Relaxed structures from a DFT study of these cases:
- a 2-atom Mn cluster on monolayer WS2
- a single Mn adatom on monolayer WS2
- a 3-atom Mn cluster on monolayer WS2
- a 4-atom Mn cluster on monolayer WS2
- a 5-atom Mn cluster on monolayer WS2
- a 6-atom Mn cluster on monolayer WS2

They can include metastable forms and reference structures, such as a clean host or a free molecule. Learned potentials proposed many of the starting structures, and made any amorphous part.

A slab (Mn3S32W16, net moment 9 μB), relaxed in r2SCAN+rVV10:
51
Lattice="12.6804 0 0 6.3402 10.9816 0 0 0 21.6" pbc="T T F"
S 1.591 0.92 2
S 4.751 0.914 1.995
S 7.916 0.919 1.989
S 11.086 0.94 2.019
S 12.656 3.648 2.025
S 3.165 3.659 1.995
S 6.352 3.653 2.002
S 9.53 3.651 2.023
S 4.758 6.402 1.993
S 7.929 6.402 1.99
S 11.093 6.415 1.98
S 14.265 6.399 1.984
S 15.85 9.147 1.978
S 6.338 9.155 1.984
S 9.511 9.159 1.988
S 12.678 9.156 1.985
W 0.011 0.006 3.543
W 9.537 5.51 3.55
W 12.659 5.51 3.547
W 7.929 8.238 3.546
W 14.263 8.233 3.543
W 15.821 10.969 3.543
W 6.337 0 3.558
W 1.585 2.741 3.564
W 4.753 2.743 3.557
W 7.937 2.719 3.563
W 11.092 2.747 3.607
W 6.347 5.489 3.556
W 15.848 5.489 3.554
W 11.096 8.24 3.552
W 17.433 8.238 3.55
W 9.516 10.977 3.563
S 1.585 0.921 5.138
S 4.759 0.915 5.123
S 7.922 0.901 5.134
S 3.177 3.664 5.121
S 6.342 3.655 5.116
S 4.756 6.407 5.111
S 7.932 6.413 5.11
S 11.1 6.421 5.128
S 14.26 6.412 5.109
S 6.346 9.149 5.109
S 9.513 9.145 5.117
S 12.682 9.149 5.113
S 15.84 9.138 5.11
S 11.075 0.807 5.204
S 9.476 3.709 5.208
S 12.734 3.718 5.221
Mn 11.151 2.711 6.26
Mn 12.566 0.962 7.189
Mn 10.208 2.686 8.385

A slab (Mn3S32W16, net moment 13 μB), relaxed in PBEsol:
51
Lattice="12.5852 0 0 6.2926 10.8991 0 0 0 21.4378" pbc="T T F"
S 3.152 3.608 1.946
S 12.579 3.608 1.944
S 4.744 6.365 1.945
S 10.987 6.365 1.945
S 14.158 6.358 1.924
S 12.567 9.101 1.945
S 15.75 9.1 1.944
S 1.573 0.908 1.98
S 4.728 0.914 1.98
S 7.866 0.912 1.976
S 11.003 0.913 1.979
S 6.296 3.631 1.976
S 9.435 3.631 1.976
S 7.866 6.348 1.98
S 6.293 9.082 1.98
S 9.439 9.082 1.981
W 3.154 0.005 3.544
W 6.303 -0.001 3.543
W 12.577 0.004 3.544
W 4.724 2.734 3.543
W 7.865 2.725 3.549
W 11.008 2.734 3.542
W 14.158 2.747 3.533
W 3.179 5.431 3.481
W 6.287 5.441 3.543
W 9.445 5.441 3.543
W 12.551 5.43 3.48
W 7.866 8.165 3.544
W 11.032 8.163 3.533
W 14.159 8.213 3.48
W 17.286 8.164 3.533
W 15.722 10.898 3.542
S 14.157 6.358 4.978
S 1.573 0.915 5.101
S 4.726 0.912 5.113
S 7.866 0.909 5.121
S 11.006 0.912 5.112
S 3.137 3.644 5.143
S 6.293 3.633 5.121
S 9.439 3.633 5.12
S 12.594 3.644 5.142
S 4.706 6.361 5.142
S 7.866 6.351 5.112
S 11.026 6.36 5.142
S 6.287 9.079 5.101
S 9.445 9.079 5.101
S 12.591 9.069 5.143
S 15.727 9.069 5.142
Mn 12.82 5.584 6.621
Mn 15.498 5.586 6.614
Mn 14.161 7.903 6.618

A slab (Mn3S32W16, net moment 13 μB), relaxed in rev-vdW-DF2:
51
Lattice="12.6932 0 0 6.3466 10.9926 0 0 0 21.6218" pbc="T T F"
S 14.28 6.412 1.949
S 1.587 0.917 2.005
S 4.767 0.92 2.001
S 7.933 0.92 1.996
S 11.1 0.92 2.001
S 3.178 3.641 1.968
S 12.688 3.641 1.966
S 6.349 3.662 1.996
S 9.517 3.662 1.996
S 4.782 6.419 1.968
S 7.933 6.404 2.001
S 11.084 6.42 1.967
S 6.347 9.16 2.005
S 9.52 9.16 2.005
S 12.676 9.177 1.967
S 15.884 9.177 1.966
W 3.205 5.478 3.513
W 12.661 5.477 3.512
W 14.28 8.282 3.512
W 3.181 0.005 3.577
W 6.356 -0.001 3.571
W 12.685 0.005 3.577
W 7.933 2.748 3.576
W 4.764 2.756 3.572
W 11.103 2.756 3.571
W 14.28 2.771 3.565
W 6.341 5.489 3.571
W 9.525 5.489 3.572
W 7.933 8.235 3.577
W 11.127 8.233 3.564
W 17.433 8.233 3.564
W 15.858 10.991 3.571
S 14.279 6.413 5.042
S 1.587 0.925 5.142
S 6.338 9.156 5.142
S 9.528 9.156 5.142
S 4.767 0.92 5.151
S 7.933 0.917 5.156
S 11.1 0.92 5.151
S 3.166 3.678 5.176
S 6.347 3.664 5.157
S 9.52 3.664 5.156
S 12.7 3.679 5.175
S 4.744 6.412 5.176
S 7.933 6.404 5.151
S 11.123 6.411 5.176
S 12.703 9.148 5.176
S 15.858 9.147 5.175
Mn 12.939 5.638 6.775
Mn 15.623 5.638 6.769
Mn 14.28 7.962 6.773

A slab (Mn3S32W16, net moment 1 μB), relaxed in PBEsol:
51
Lattice="12.5852 0 0 6.2926 10.8991 0 0 0 21.4378" pbc="T T F"
S 4.708 0.91 1.95
S 7.838 0.93 1.929
S 15.74 9.045 1.928
S 12.57 9.074 1.947
S 1.575 0.908 1.963
S 11.015 0.918 1.957
S 3.154 3.64 1.953
S 6.308 3.648 1.976
S 9.455 3.639 1.995
S 12.579 3.633 1.957
S 14.155 6.344 1.95
S 4.738 6.365 1.979
S 7.88 6.366 2.001
S 11 6.359 1.969
S 6.303 9.09 1.996
S 9.428 9.073 1.976
W 12.585 0.022 3.528
W 4.725 2.726 3.523
W 7.873 2.709 3.538
W 11.034 2.719 3.531
W 14.159 2.731 3.514
W 3.148 5.452 3.526
W 12.57 5.455 3.522
W 11.012 8.173 3.538
W 14.153 8.167 3.506
W 17.298 8.185 3.543
W 9.446 10.892 3.53
W 12.578 10.897 3.509
W 15.687 10.874 3.472
W 6.302 5.454 3.555
W 9.465 5.457 3.559
W 7.875 8.183 3.57
S 10.856 0.833 5.114
S 1.618 0.949 5.12
S 4.731 0.907 5.088
S 7.856 0.886 5.081
S 3.156 3.638 5.086
S 6.295 3.622 5.102
S 4.711 6.361 5.104
S 7.877 6.354 5.129
S 11.031 6.363 5.122
S 14.153 6.363 5.084
S 9.458 9.091 5.119
S 12.593 9.085 5.082
S 15.702 9.082 5.08
S 9.446 3.611 5.177
S 12.653 3.659 5.181
S 6.282 9.106 5.151
Mn 11.16 2.535 6.268
Mn 12.44 0.351 6.49
Mn 12.581 2.261 7.991

A slab (Mn3S32W16, net moment 1 μB), relaxed in rev-vdW-DF2:
51
Lattice="12.6932 0 0 6.3466 10.9926 0 0 0 21.6218" pbc="T T F"
S 1.591 0.92 1.987
S 4.75 0.916 1.974
S 7.909 0.935 1.956
S 11.105 0.927 1.98
S 3.177 3.67 1.977
S 6.364 3.676 1.998
S 9.533 3.67 2.016
S 12.689 3.664 1.981
S 4.777 6.418 1.999
S 7.947 6.419 2.017
S 11.096 6.415 1.99
S 14.276 6.399 1.974
S 15.874 9.127 1.952
S 6.355 9.165 2.01
S 9.511 9.153 1.996
S 12.68 9.153 1.971
W 14.281 2.753 3.55
W 14.275 8.238 3.539
W 12.687 10.991 3.543
W 15.823 10.967 3.51
W 12.695 0.018 3.551
W 4.765 2.749 3.553
W 7.941 2.731 3.571
W 11.125 2.748 3.562
W 3.175 5.498 3.556
W 6.357 5.5 3.583
W 9.545 5.506 3.586
W 12.675 5.502 3.553
W 11.107 8.244 3.569
W 7.941 8.251 3.594
W 17.447 8.255 3.571
W 9.527 10.986 3.561
S 4.769 0.916 5.129
S 7.923 0.894 5.126
S 3.186 3.67 5.127
S 6.347 3.654 5.14
S 4.753 6.415 5.142
S 14.275 6.417 5.123
S 12.701 9.163 5.123
S 15.839 9.157 5.122
S 10.97 0.842 5.155
S 1.623 0.949 5.157
S 9.524 3.646 5.218
S 12.757 3.695 5.22
S 7.943 6.41 5.164
S 11.122 6.418 5.16
S 6.338 9.183 5.176
S 9.536 9.168 5.155
Mn 11.229 2.574 6.327
Mn 12.528 0.417 6.657
Mn 12.3 2.309 8.293

A slab (Mn4S32W16), relaxed in r2SCAN+rVV10:
52
Lattice="12.6804 0 0 6.3402 10.9816 0 0 0 21.6" pbc="T T F"
S 1.59 0.923 2.012
S 4.764 0.92 2.012
S 7.922 0.914 1.999
S 11.1 0.919 1.993
S 3.169 3.645 1.976
S 6.338 3.658 1.999
S 9.507 3.659 2
S 12.686 3.654 1.999
S 4.769 6.403 1.978
S 7.931 6.408 1.993
S 11.093 6.414 1.999
S 14.253 6.399 1.999
S 6.344 9.153 2
S 9.52 9.152 2.012
S 12.667 9.159 1.975
S 15.855 9.164 1.978
W 3.181 5.459 3.523
W 17.427 8.231 3.538
W 14.244 8.262 3.523
W 3.179 0.005 3.571
W 9.515 0.009 3.553
W 12.676 0.004 3.564
W 7.92 2.742 3.565
W 11.09 2.743 3.558
W 1.603 2.767 3.568
W 4.747 2.756 3.567
W 6.351 5.491 3.553
W 9.505 5.487 3.558
W 12.661 5.48 3.561
W 7.926 8.23 3.566
W 11.123 8.241 3.567
W 12.685 10.969 3.568
S 1.589 0.92 5.124
S 4.763 0.92 5.132
S 7.928 0.914 5.125
S 11.093 0.916 5.126
S 12.674 3.643 5.149
S 6.34 3.663 5.125
S 9.507 3.659 5.123
S 4.751 6.389 5.113
S 7.925 6.403 5.126
S 11.078 6.409 5.149
S 6.326 9.144 5.122
S 9.518 9.153 5.124
S 15.833 9.156 5.113
S 3.166 3.688 5.157
S 14.262 6.405 5.204
S 12.703 9.133 5.156
Mn 12.618 5.454 6.893
Mn 16.61 7.756 7.187
Mn 15.289 5.404 7.285
Mn 13.914 7.787 7.293

A slab (Mn4S32W16, net moment 10 μB), relaxed in r2SCAN+rVV10:
52
Lattice="12.6804 0 0 6.3402 10.9816 0 0 0 21.6" pbc="T T F"
S 1.592 0.918 2.006
S 4.751 0.912 2.001
S 7.915 0.915 1.982
S 11.103 0.919 1.989
S 3.168 3.651 1.999
S 6.342 3.654 1.993
S 9.514 3.67 2.015
S 12.681 3.657 1.986
S 4.757 6.398 1.994
S 7.911 6.406 1.991
S 11.112 6.409 1.996
S 14.264 6.4 1.996
S 6.35 9.162 1.998
S 9.507 9.154 1.978
S 12.677 9.158 1.992
S 15.854 9.152 1.998
W 9.504 0.026 3.538
W 11.08 8.254 3.548
W 0.005 0.004 3.565
W 6.334 0.001 3.562
W 4.753 2.74 3.561
W 7.923 2.729 3.552
W 11.108 2.741 3.553
W 14.256 2.747 3.565
W 3.17 5.484 3.558
W 6.332 5.478 3.556
W 9.504 5.52 3.552
W 12.688 5.468 3.557
W 4.767 8.228 3.555
W 7.936 8.243 3.553
W 14.257 8.235 3.553
W 9.512 10.966 3.564
S 1.591 0.913 5.13
S 4.752 0.914 5.127
S 7.934 0.898 5.144
S 11.085 0.899 5.144
S 6.34 3.649 5.134
S 3.171 3.658 5.126
S 4.749 6.403 5.119
S 7.91 6.405 5.135
S 11.107 6.417 5.127
S 14.271 6.406 5.115
S 6.347 9.149 5.12
S 12.676 9.149 5.119
S 15.854 9.159 5.097
S 9.511 3.731 5.244
S 12.681 3.653 5.15
S 9.511 9.129 5.157
Mn 8.106 2.596 6.933
Mn 10.939 2.598 6.905
Mn 9.516 6.992 7.036
Mn 9.549 4.533 7.974

A slab (Mn4S32W16, net moment 20 μB), relaxed in r2SCAN+rVV10:
52
Lattice="12.6804 0 0 6.3402 10.9816 0 0 0 21.6" pbc="T T F"
S 1.595 0.919 2.022
S 4.747 0.921 1.994
S 7.935 0.918 1.991
S 11.092 0.914 2.017
S 3.17 3.658 2.009
S 6.337 3.652 2.001
S 9.511 3.658 2.003
S 12.682 3.659 1.995
S 4.751 6.407 1.996
S 7.925 6.403 1.995
S 11.09 6.395 1.987
S 14.275 6.397 1.985
S 6.34 9.155 2.005
S 9.494 9.162 1.967
S 12.682 9.162 1.977
S 15.867 9.163 1.975
W 6.339 0.022 3.543
W 12.686 5.488 3.543
W 14.286 8.241 3.516
W 11.066 8.252 3.512
W 4.755 2.742 3.569
W 7.921 2.744 3.562
W 11.096 2.756 3.572
W 14.261 2.761 3.578
W 3.179 5.486 3.566
W 6.335 5.49 3.555
W 9.498 5.482 3.562
W 7.932 8.236 3.557
W 17.432 8.234 3.56
W 6.341 10.976 3.573
W 9.53 10.951 3.566
W 15.833 10.963 3.564
S 1.595 0.911 5.127
S 4.759 0.914 5.148
S 7.924 0.92 5.148
S 11.09 0.913 5.126
S 3.175 3.66 5.139
S 6.341 3.666 5.129
S 9.505 3.66 5.133
S 4.764 6.406 5.127
S 7.915 6.406 5.12
S 11.078 6.426 5.127
S 14.282 6.428 5.137
S 6.343 9.144 5.127
S 12.679 9.134 5.147
S 15.835 9.132 5.143
S 12.676 3.687 5.151
S 9.528 9.125 5.151
Mn 12.689 10.859 6.933
Mn 11.351 8.442 7.141
Mn 14.037 8.447 7.136
Mn 12.656 5.936 7.163

A slab (Mn4S32W16, net moment 8 μB), relaxed in r2SCAN+rVV10:
52
Lattice="12.6804 0 0 6.3402 10.9816 0 0 0 21.6" pbc="T T F"
S 1.586 0.911 2.01
S 4.749 0.917 1.995
S 7.931 0.918 1.995
S 11.095 0.912 2.01
S 3.174 3.656 1.997
S 6.34 3.668 1.985
S 9.507 3.655 1.998
S 12.68 3.654 1.998
S 4.756 6.412 1.998
S 7.924 6.412 1.998
S 11.09 6.394 1.975
S 14.271 6.394 1.975
S 6.34 9.146 2.01
S 9.499 9.16 1.986
S 12.681 9.17 1.989
S 15.862 9.16 1.986
W 12.681 5.494 3.541
W 11.082 8.232 3.525
W 14.279 8.232 3.525
W 6.34 0.027 3.552
W 1.588 2.746 3.567
W 11.092 2.746 3.568
W 4.774 2.753 3.556
W 7.906 2.753 3.556
W 3.176 5.485 3.554
W 6.34 5.492 3.56
W 9.505 5.485 3.553
W 7.932 8.235 3.568
W 17.428 8.235 3.568
W 6.34 10.976 3.572
W 9.52 10.969 3.565
W 15.841 10.97 3.565
S 1.588 0.912 5.13
S 11.093 0.911 5.13
S 3.18 3.662 5.123
S 6.34 3.669 5.137
S 9.5 3.662 5.123
S 12.681 3.673 5.13
S 4.757 6.401 5.126
S 7.923 6.401 5.126
S 11.087 6.411 5.122
S 14.274 6.411 5.122
S 6.34 9.146 5.135
S 9.538 9.148 5.148
S 15.823 9.148 5.148
S 4.747 0.918 5.163
S 7.934 0.918 5.163
S 12.68 9.135 5.165
Mn 6.341 -0.001 6.738
Mn 12.681 6.333 7.216
Mn 11.329 8.678 7.209
Mn 14.038 8.677 7.202

A slab (Mn4S32W16, net moment 8 μB), relaxed in r2SCAN+rVV10:
52
Lattice="12.6804 0 0 6.3402 10.9816 0 0 0 21.6" pbc="T T F"
S 1.587 0.917 2.01
S 4.759 0.917 2.009
S 7.921 0.914 1.999
S 11.098 0.919 1.999
S 3.168 3.647 1.985
S 6.337 3.657 1.999
S 9.504 3.657 1.986
S 12.682 3.655 1.995
S 4.768 6.407 1.977
S 7.93 6.405 1.999
S 11.091 6.41 1.995
S 14.251 6.397 1.988
S 6.345 9.154 1.998
S 9.514 9.152 2.01
S 12.668 9.156 1.985
S 15.858 9.162 1.976
W 3.18 5.481 3.525
W 14.262 8.249 3.525
W 17.432 8.234 3.541
W 3.175 0.003 3.572
W 9.512 0.007 3.555
W 12.678 0.002 3.568
W 7.925 2.745 3.562
W 4.753 2.751 3.567
W 11.08 2.758 3.556
W 14.271 2.759 3.564
W 6.347 5.489 3.556
W 9.513 5.471 3.557
W 12.659 5.478 3.552
W 7.926 8.233 3.567
W 11.11 8.234 3.564
W 12.684 10.977 3.567
S 1.586 0.919 5.13
S 4.76 0.918 5.134
S 7.927 0.918 5.127
S 11.09 0.923 5.124
S 3.161 3.684 5.146
S 6.344 3.661 5.127
S 9.505 3.657 5.137
S 4.754 6.396 5.124
S 7.93 6.398 5.124
S 6.329 9.145 5.13
S 12.697 9.131 5.146
S 9.514 9.151 5.13
S 15.841 9.155 5.124
S 12.682 3.651 5.162
S 11.088 6.412 5.162
S 14.278 6.413 5.163
Mn 12.69 5.496 6.75
Mn 15.366 5.479 7.207
Mn 14.013 7.821 7.209
Mn 16.718 7.822 7.217

A slab (Mn4S32W16, net moment 8 μB), relaxed in r2SCAN+rVV10:
52
Lattice="12.6804 0 0 6.3402 10.9816 0 0 0 21.6" pbc="T T F"
S 1.587 0.914 2.006
S 4.747 0.919 1.987
S 7.932 0.921 1.988
S 11.094 0.915 2.007
S 3.175 3.664 2
S 6.341 3.666 1.991
S 9.505 3.663 1.999
S 12.68 3.663 2.006
S 4.76 6.404 1.991
S 7.921 6.404 1.991
S 11.095 6.397 1.988
S 14.265 6.396 1.987
S 6.34 9.146 1.999
S 9.502 9.155 1.988
S 12.68 9.151 1.989
S 15.859 9.155 1.987
W 6.341 0.023 3.537
W 11.075 8.225 3.538
W 14.286 8.225 3.536
W 1.592 2.749 3.565
W 11.089 2.749 3.566
W 4.766 2.75 3.557
W 7.914 2.75 3.558
W 3.18 5.498 3.557
W 6.34 5.491 3.561
W 9.5 5.498 3.557
W 12.68 5.505 3.562
W 4.754 8.225 3.557
W 7.927 8.223 3.557
W 6.34 10.974 3.566
W 9.523 10.974 3.562
W 15.838 10.974 3.561
S 1.586 0.915 5.123
S 11.094 0.914 5.123
S 3.18 3.666 5.123
S 6.34 3.666 5.132
S 9.501 3.666 5.124
S 12.681 3.662 5.123
S 4.76 6.403 5.132
S 7.92 6.403 5.133
S 6.34 9.14 5.124
S 12.682 9.151 5.126
S 4.749 0.915 5.154
S 7.931 0.914 5.155
S 11.099 6.401 5.156
S 14.262 6.401 5.153
S 9.508 9.157 5.156
S 15.852 9.156 5.153
Mn 11.257 8.331 6.838
Mn 14.104 8.335 6.848
Mn 12.683 10.795 6.84
Mn 12.665 9.153 8.913

A slab (Mn4S32W16, net moment 6 μB), relaxed in PBEsol:
52
Lattice="12.5852 0 0 6.2926 10.8991 0 0 0 21.4378" pbc="T T F"
S 6.293 3.642 1.944
S 11 6.32 1.927
S 14.17 6.32 1.927
S 4.737 6.378 1.948
S 7.848 6.378 1.948
S 12.585 9.073 1.911
S 1.561 0.923 2.01
S 4.686 0.915 1.953
S 7.899 0.915 1.953
S 11.024 0.922 2.01
S 3.14 3.603 1.964
S 9.445 3.603 1.964
S 12.585 3.634 2.014
S 6.293 9.101 1.996
S 9.407 9.11 1.963
S 15.763 9.111 1.963
W 6.293 0.025 3.461
W 4.747 2.729 3.522
W 7.838 2.729 3.522
W 3.181 5.433 3.501
W 9.404 5.433 3.502
W 6.293 5.45 3.524
W 12.585 5.487 3.518
W 10.985 8.141 3.461
W 14.185 8.141 3.461
W 4.717 8.171 3.547
W 7.868 8.171 3.547
W 3.146 0.008 3.562
W 9.44 0.008 3.562
W 12.585 0.006 3.578
W 1.583 2.737 3.575
W 11.002 2.737 3.575
S 12.585 9.066 4.96
S 1.577 0.917 5.142
S 4.737 0.897 5.148
S 7.848 0.897 5.148
S 11.009 0.917 5.142
S 3.186 3.641 5.105
S 6.293 3.638 5.105
S 9.399 3.641 5.105
S 4.728 6.347 5.097
S 7.857 6.347 5.097
S 10.896 6.338 5.136
S 14.274 6.338 5.136
S 6.293 9.068 5.125
S 9.471 9.072 5.145
S 15.7 9.071 5.145
S 12.585 3.697 5.164
Mn 12.585 5.872 6.408
Mn 11.307 8.105 6.376
Mn 13.863 8.105 6.377
Mn 12.585 10.659 6.37

A slab (Mn4S32W16, net moment 8 μB), relaxed in rev-vdW-DF2:
52
Lattice="12.6932 0 0 6.3466 10.9926 0 0 0 21.6218" pbc="T T F"
S 1.588 0.913 2.004
S 4.759 0.918 1.987
S 7.935 0.918 1.987
S 11.105 0.913 2.004
S 3.178 3.658 1.987
S 6.347 3.673 1.977
S 9.515 3.658 1.987
S 12.693 3.659 1.992
S 4.761 6.42 1.99
S 7.932 6.42 1.99
S 11.103 6.396 1.959
S 14.283 6.396 1.959
S 6.346 9.156 2.006
S 9.501 9.17 1.975
S 12.693 9.182 1.978
S 15.885 9.17 1.975
W 12.693 5.505 3.545
W 11.083 8.233 3.519
W 14.303 8.233 3.52
W 6.347 0.031 3.56
W 1.594 2.75 3.571
W 4.781 2.756 3.557
W 7.912 2.756 3.558
W 11.1 2.75 3.572
W 3.176 5.491 3.555
W 6.347 5.498 3.565
W 9.517 5.491 3.554
W 7.939 8.243 3.576
W 17.447 8.243 3.577
W 6.347 10.987 3.579
W 9.536 10.981 3.569
W 15.851 10.981 3.568
S 1.593 0.914 5.146
S 11.101 0.914 5.146
S 3.186 3.666 5.139
S 9.507 3.666 5.139
S 12.693 3.676 5.144
S 4.76 6.405 5.145
S 7.933 6.405 5.144
S 11.098 6.42 5.14
S 14.288 6.42 5.141
S 12.693 9.127 5.14
S 4.747 0.925 5.199
S 7.947 0.925 5.199
S 6.346 3.671 5.152
S 6.347 9.155 5.155
S 9.548 9.158 5.168
S 15.838 9.158 5.168
Mn 12.694 10.93 6.604
Mn 11.352 8.682 7.1
Mn 14.037 8.681 7.096
Mn 12.694 6.519 7.251

A slab (Mn4S32W16, net moment 8 μB), relaxed in PBEsol:
52
Lattice="12.5852 0 0 6.2926 10.8991 0 0 0 21.4378" pbc="T T F"
S 12.585 9.083 1.946
S 15.75 9.087 1.95
S 1.572 0.908 1.974
S 4.707 0.921 1.95
S 7.878 0.921 1.951
S 11.013 0.909 1.975
S 3.154 3.637 1.973
S 6.293 3.638 1.968
S 9.432 3.637 1.974
S 12.585 3.632 1.975
S 11.007 6.341 1.951
S 14.163 6.339 1.95
S 4.723 6.356 1.968
S 7.862 6.356 1.968
S 6.293 9.074 1.973
S 9.422 9.087 1.951
W 6.292 0.044 3.498
W 1.579 2.728 3.54
W 4.729 2.728 3.538
W 7.856 2.728 3.538
W 11.006 2.728 3.541
W 6.293 5.45 3.541
W 3.154 5.456 3.537
W 9.431 5.456 3.538
W 12.585 5.465 3.533
W 4.718 8.164 3.538
W 7.868 8.164 3.538
W 10.974 8.153 3.498
W 14.197 8.152 3.496
W 6.292 10.892 3.541
W 9.452 10.892 3.533
W 15.718 10.891 3.532
S 12.587 9.082 4.97
S 1.572 0.909 5.102
S 4.704 0.909 5.149
S 7.88 0.909 5.149
S 11.013 0.908 5.102
S 3.153 3.637 5.107
S 6.292 3.637 5.115
S 9.432 3.637 5.107
S 12.585 3.632 5.102
S 11.018 6.344 5.15
S 14.152 6.345 5.147
S 4.723 6.356 5.115
S 7.862 6.356 5.115
S 6.293 9.075 5.107
S 9.43 9.096 5.15
S 15.74 9.095 5.147
Mn 11.242 8.309 6.53
Mn 13.927 8.307 6.541
Mn 12.583 10.633 6.533
Mn 12.573 9.086 8.407

A slab (Mn4S32W16, net moment 8 μB), relaxed in rev-vdW-DF2:
52
Lattice="12.6932 0 0 6.3466 10.9926 0 0 0 21.6218" pbc="T T F"
S 1.589 0.915 1.998
S 4.748 0.926 1.974
S 7.945 0.927 1.974
S 11.104 0.915 1.998
S 3.18 3.667 1.993
S 6.347 3.667 1.988
S 9.513 3.668 1.994
S 12.693 3.667 1.998
S 4.763 6.411 1.987
S 7.93 6.41 1.988
S 11.103 6.397 1.975
S 14.283 6.396 1.973
S 6.346 9.153 1.993
S 9.505 9.166 1.974
S 12.693 9.161 1.972
S 15.882 9.166 1.973
W 6.346 0.04 3.531
W 11.072 8.225 3.532
W 14.315 8.224 3.53
W 1.593 2.752 3.571
W 4.769 2.752 3.565
W 7.924 2.752 3.566
W 11.1 2.752 3.57
W 3.181 5.502 3.565
W 6.347 5.496 3.568
W 9.512 5.503 3.566
W 12.693 5.513 3.566
W 4.758 8.235 3.566
W 7.935 8.235 3.565
W 6.346 10.985 3.57
W 9.534 10.984 3.566
W 15.852 10.984 3.566
S 12.696 9.16 5.045
S 1.585 0.917 5.142
S 11.107 0.917 5.141
S 3.18 3.668 5.144
S 9.513 3.668 5.145
S 12.693 3.663 5.142
S 6.347 9.153 5.144
S 4.749 0.919 5.183
S 7.944 0.918 5.183
S 6.346 3.669 5.151
S 4.764 6.41 5.151
S 7.929 6.41 5.151
S 11.109 6.402 5.183
S 14.278 6.402 5.181
S 9.512 9.168 5.183
S 15.874 9.168 5.181
Mn 11.335 8.378 6.666
Mn 14.049 8.377 6.679
Mn 12.691 10.727 6.67
Mn 12.679 9.164 8.585

A slab (Mn5S32W16, net moment 25 μB), relaxed in r2SCAN+rVV10:
53
Lattice="12.6804 0 0 6.3402 10.9816 0 0 0 21.6" pbc="T T F"
S 1.597 0.902 1.983
S 4.76 0.91 1.996
S 7.915 0.911 1.999
S 11.088 0.911 1.974
S 3.195 3.675 1.957
S 6.343 3.661 1.999
S 9.495 3.672 1.974
S 12.675 3.678 1.984
S 4.757 6.408 1.999
S 7.939 6.415 2.023
S 11.096 6.413 2.019
S 14.264 6.412 1.996
S 6.343 9.132 1.975
S 9.517 9.147 2.019
S 12.674 9.148 2.021
S 15.842 9.145 1.999
W 4.746 2.742 3.548
W 1.613 2.762 3.494
W 11.065 2.761 3.526
W 15.843 5.484 3.548
W 6.338 10.947 3.525
W 15.844 10.978 3.549
W 6.336 0.002 3.573
W 7.932 2.745 3.56
W 6.338 5.489 3.562
W 9.526 5.46 3.577
W 12.683 5.501 3.567
W 4.758 8.242 3.56
W 11.094 8.235 3.589
W 14.264 8.232 3.572
W 7.907 8.264 3.578
W 9.521 10.978 3.567
S 1.556 0.93 5.142
S 7.935 0.916 5.124
S 11.101 0.918 5.098
S 9.524 3.638 5.149
S 12.679 3.627 5.142
S 3.16 3.654 5.117
S 6.339 3.659 5.117
S 4.754 6.406 5.117
S 7.925 6.405 5.123
S 6.327 9.175 5.149
S 12.686 9.154 5.148
S 15.856 9.159 5.124
S 4.763 0.928 5.153
S 11.101 6.394 5.164
S 14.281 6.407 5.153
S 9.504 9.162 5.164
Mn 3.119 0.149 6.998
Mn 12.778 5.379 6.99
Mn 1.855 2.908 7.269
Mn 0.505 0.507 7.384
Mn 11.781 2.938 7.385

A slab (Mn5S32W16, net moment 21 μB), relaxed in r2SCAN+rVV10:
53
Lattice="12.6804 0 0 6.3402 10.9816 0 0 0 21.6" pbc="T T F"
S 1.577 0.92 1.989
S 4.748 0.919 2.001
S 7.928 0.91 1.992
S 11.089 0.917 1.988
S 6.336 3.643 1.98
S 3.165 3.677 2.004
S 9.508 3.661 1.985
S 12.671 3.661 1.983
S 4.749 6.41 2.012
S 7.94 6.419 1.976
S 11.105 6.405 1.992
S 14.274 6.405 2.011
S 6.325 9.149 2.003
S 12.686 9.149 2.005
S 15.851 9.147 2.01
S 9.503 9.155 1.999
W 12.669 0.011 3.549
W 7.929 2.739 3.55
W 14.247 2.752 3.544
W 6.364 5.481 3.53
W 9.515 5.489 3.547
W 3.158 0.004 3.559
W 6.34 0.003 3.559
W 9.514 0.006 3.558
W 11.089 2.747 3.552
W 4.747 2.756 3.559
W 3.174 5.49 3.573
W 12.68 5.475 3.553
W 7.913 8.234 3.556
W 11.091 8.236 3.558
W 14.27 8.234 3.572
W 17.433 8.236 3.569
S 1.574 0.926 5.115
S 4.751 0.916 5.117
S 7.926 0.918 5.122
S 11.093 0.925 5.121
S 6.345 3.66 5.111
S 9.511 3.659 5.115
S 12.672 3.655 5.121
S 7.929 6.403 5.113
S 11.097 6.402 5.114
S 9.507 9.152 5.119
S 12.669 9.157 5.12
S 3.167 3.64 5.173
S 4.886 6.344 5.235
S 14.239 6.423 5.164
S 6.355 9.166 5.159
S 15.822 9.166 5.16
Mn 3.256 5.574 6.638
Mn 4.719 8.121 6.682
Mn 5.48 4.355 7.484
Mn 6.886 6.748 7.517
Mn 4.586 6.469 8.737
